Relaxed crystal structures

PbMn15O16 (I-42m), relaxed in r2SCAN+U:
{"group": "I-42m", "cell": {"a": 9.698, "c": 9.253}, "sites": [["Pb", "2a", 0, 0, 0], ["Mn", "2b", 0, 0, 0.5], ["Mn", "4c", 0, 0.5, 0], ["Mn", "8i", 0.2472, 0.2472, 0.4991], ["Mn", "16j", 0.0003, 0.2551, 0.7423], ["O", "8i", 0.1235, 0.1235, 0.625], ["O", "8i", 0.1416, 0.1416, 0.1444], ["O", "16j", 0.1212, 0.3727, 0.8776]]}

PbMn19O20 (I-4), relaxed in r2SCAN+U:
{"group": "I-4", "cell": {"a": 10.824, "c": 9.225}, "sites": [["Pb", "2a", 0, 0, 0], ["Mn", "2b", 0, 0, 0.5], ["Mn", "2c", 0, 0.5, 0.25], ["Mn", "2d", 0, 0.5, 0.75], ["Mn", "8g", 0.0969, 0.3033, -0.0009], ["Mn", "8g", 0.396, 0.199, 0.0021], ["Mn", "8g", 0.2043, 0.1023, 0.2618], ["Mn", "8g", 0.8985, 0.2058, 0.2603], ["O", "8g", 0.057, 0.1694, 0.1464], ["O", "8g", 0.3483, 0.051, 0.1297], ["O", "8g", 0.7551, 0.2449, 0.1214], ["O", "8g", 0.1462, 0.4541, 0.1185], ["O", "8g", 0.4489, 0.35, 0.1231]]}

PbMn19O20 (I4/m), relaxed in r2SCAN+U:
{"group": "I4/m", "cell": {"a": 10.04, "c": 8.997}, "sites": [["Pb", "2a", 0, 0, 0], ["Mn", "2b", 0, 0, 0.5], ["Mn", "4d", 0, 0.5, 0.25], ["Mn", "8h", 0.0973, 0.3044, 0], ["Mn", "8h", 0.4045, 0.2038, 0], ["Mn", "16i", 0.2034, 0.1039, 0.2544], ["O", "4e", 0, 0, 0.2703], ["O", "4c", 0, 0.5, 0], ["O", "8h", 0.2171, 0.1114, 0], ["O", "8h", 0.2958, 0.4008, 0], ["O", "16i", 0.0963, 0.2979, 0.2467]]}

PbMn19O20 (P1), relaxed in r2SCAN+U:
{"group": "P1", "cell": {"a": 8.926, "b": 8.712, "c": 8.721, "alpha": 84.82, "beta": 81.25, "gamma": 54.43}, "sites": [["Pb", "1a", 0.982, 0.012, 0.988], ["Mn", "1a", 0.7856, 0.8047, 0.1837], ["Mn", "1a", 0.5943, 0.5914, 0.3668], ["Mn", "1a", 0.3852, 0.3981, 0.5876], ["Mn", "1a", 0.1939, 0.1977, 0.7699], ["Mn", "1a", 0.1792, 0.6994, 0.2837], ["Mn", "1a", -0.0141, 0.5001, 0.4797], ["Mn", "1a", 0.7896, 0.2983, 0.6826], ["Mn", "1a", 0.5793, 0.0929, 0.8831], ["Mn", "1a", 0.3824, 0.9042, 0.083], ["Mn", "1a", -0.0232, 0.1736, 0.3238], ["Mn", "1a", 0.7791, 0.9716, 0.5197], ["Mn", "1a", 0.5837, 0.7609, 0.7099], ["Mn", "1a", 0.3934, 0.5503, 0.9101], ["Mn", "1a", 0.1795, 0.3667, 0.1117], ["Mn", "1a", 0.1981, 0.853, 0.5977], ["Mn", "1a", -0.0138, 0.6569, 0.8065], ["Mn", "1a", 0.7798, 0.482, 0.013], ["Mn", "1a", 0.5607, 0.2845, 0.2256], ["Mn", "1a", 0.3885, 0.0632, 0.4094], ["O", "1a", 0.7891, 0.2886, 0.1694], ["O", "1a", 0.6329, 0.0318, 0.3333], ["O", "1a", 0.442, 0.8202, 0.5227], ["O", "1a", 0.2314, 0.6292, 0.7338], ["O", "1a", 0.0378, 0.4185, 0.9259], ["O", "1a", 0.0271, 0.9293, 0.4283], ["O", "1a", 0.8307, 0.7281, 0.6288], ["O", "1a", 0.6371, 0.523, 0.8322], ["O", "1a", 0.4339, 0.318, 0.0339], ["O", "1a", 0.2277, 0.1282, 0.2316], ["O", "1a", 0.8303, 0.4012, 0.4727], ["O", "1a", 0.6334, 0.1933, 0.6721], ["O", "1a", 0.4301, 0.9873, 0.8624], ["O", "1a", 0.2635, 0.7619, 0.0711], ["O", "1a", 0.0308, 0.592, 0.2625], ["O", "1a", 0.0489, 0.0898, 0.7365], ["O", "1a", 0.8271, 0.8789, 0.9595], ["O", "1a", 0.6302, 0.7074, 0.1637], ["O", "1a", 0.4196, 0.5041, 0.377], ["O", "1a", 0.2373, 0.2936, 0.5573]]}
